Relaxed structures: Fm-3m ScS(100) on Fm-3m NdSe(100)

5 cells of ScS(100) on 4 of NdSe(100), with [031] along [011]; the film is strained by +2.4% and +2.4% in the plane and −0.5% along its normal. The learned potential PET-MAD placed the film on the substrate, for up to three pairs of terminations. DFT then relaxed up to 6 Å on each side of the interface, with the rest of the substrate held and the rest of the film rigid, and the same atoms of each slab alone.

The interface (16 Nd, 25 S, 25 Sc and 16 Se atoms), relaxed in r2SCAN+rVV10:
82
Lattice="8.4233 0 0 0 8.4233 0 0 0 35.84" pbc="T T F"
Se -0.001 0.007 6.534
Se 4.211 0.007 6.534
Se -0.001 4.219 6.534
Se 4.211 4.219 6.534
Nd 2.104 2.113 6.853
Nd 6.316 2.113 6.853
Nd 2.104 6.325 6.853
Nd 6.316 6.325 6.853
Nd 0 0.003 9.726
Nd 4.211 0.003 9.726
Nd 0 4.214 9.726
Nd 4.211 4.214 9.726
Se 2.106 2.109 9.767
Se 6.317 2.109 9.767
Se 2.106 6.321 9.767
Se 6.317 6.321 9.767
Se 8.388 0.05 12.646
Se 4.154 0.077 12.706
Nd 2.061 2.172 12.675
Nd 6.286 2.166 12.701
Se 4.171 4.277 12.74
Se 8.363 4.279 12.736
Nd 2.048 6.374 12.682
Nd 6.254 6.398 12.694
Nd 8.271 0.19 15.493
Nd 4.094 0.103 15.603
Se 1.994 2.211 15.627
Se 1.987 6.465 15.63
Nd 4.06 4.294 15.715
Nd 8.356 4.395 15.688
Se 6.25 2.296 15.769
Se 6.148 6.447 15.768
S 4.408 3.895 18.606
S 7.895 5.466 18.613
S 6.14 0.443 18.672
Sc 6.894 2.956 18.741
Sc 5.38 6.353 18.695
S 2.838 7.298 18.705
S 1.023 2.159 18.757
Sc 3.534 1.425 18.88
Sc 1.954 4.746 18.851
Sc 0.307 8.004 18.929
Sc 4.436 3.885 21.23
Sc 7.839 5.518 21.24
Sc 6.133 0.487 21.26
Sc 1.048 2.183 21.304
S 6.953 3.02 21.31
S 5.311 6.39 21.294
Sc 2.799 7.262 21.285
S 3.608 1.361 21.361
S 1.928 4.717 21.351
S 0.238 8.065 21.38
S 6.134 0.498 23.912
Sc 3.607 1.34 23.912
S 1.08 2.183 23.912
Sc 6.977 3.025 23.912
S 4.45 3.867 23.912
Sc 1.923 4.71 23.912
S 7.819 5.552 23.912
Sc 5.292 6.394 23.912
S 2.765 7.237 23.912
Sc 0.238 8.079 23.912
S 3.607 1.337 26.444
S 6.977 3.022 26.444
S 1.923 4.706 26.444
S 5.292 6.391 26.444
S 0.238 8.076 26.444
Sc 6.138 0.496 26.515
Sc 1.084 2.181 26.515
Sc 4.453 3.866 26.515
Sc 7.822 5.55 26.515
Sc 2.768 7.235 26.515
Sc 3.612 1.338 28.898
Sc 6.981 3.022 28.898
Sc 1.927 4.707 28.898
Sc 5.296 6.392 28.898
Sc 0.242 8.076 28.898
S 6.138 0.495 29.176
S 1.084 2.18 29.176
S 4.453 3.865 29.176
S 7.822 5.549 29.176
S 2.769 7.234 29.176

The strained slab of Fm-3m ScS(100) alone (25 S and 25 Sc atoms), relaxed in r2SCAN+rVV10:
50
Lattice="8.4233 0 0 0 8.4233 0 0 0 24" pbc="T T F"
S 6.038 0.643 6.688
S 0.984 2.328 6.688
S 4.353 4.013 6.688
S 7.723 5.697 6.688
S 2.668 7.382 6.688
Sc 3.511 1.486 7.002
Sc 6.88 3.17 7.002
Sc 1.826 4.855 7.002
Sc 5.196 6.54 7.002
Sc 0.141 8.224 7.002
Sc 6.038 0.643 9.341
Sc 0.983 2.329 9.342
Sc 4.352 4.013 9.342
Sc 7.722 5.697 9.342
Sc 2.666 7.382 9.341
S 3.51 1.486 9.46
S 6.879 3.171 9.46
S 1.825 4.855 9.46
S 5.195 6.54 9.46
S 0.141 8.225 9.46
S 6.036 0.646 12.004
Sc 3.509 1.489 12.004
S 0.982 2.331 12.004
Sc 6.878 3.173 12.004
S 4.351 4.016 12.004
Sc 1.824 4.858 12.004
S 7.721 5.7 12.004
Sc 5.194 6.543 12.004
S 2.667 7.385 12.004
Sc 0.14 8.227 12.004
S 3.509 1.485 14.536
S 6.878 3.17 14.536
S 1.824 4.855 14.536
S 5.194 6.539 14.536
S 0.14 8.224 14.536
Sc 6.039 0.645 14.607
Sc 0.986 2.329 14.607
Sc 4.355 4.014 14.607
Sc 7.724 5.699 14.607
Sc 2.67 7.383 14.607
Sc 3.513 1.486 16.99
Sc 6.882 3.171 16.99
Sc 1.828 4.855 16.99
Sc 5.198 6.54 16.99
Sc 0.144 8.225 16.99
S 6.04 0.644 17.268
S 0.986 2.328 17.268
S 4.355 4.013 17.268
S 7.724 5.698 17.268
S 2.67 7.382 17.268
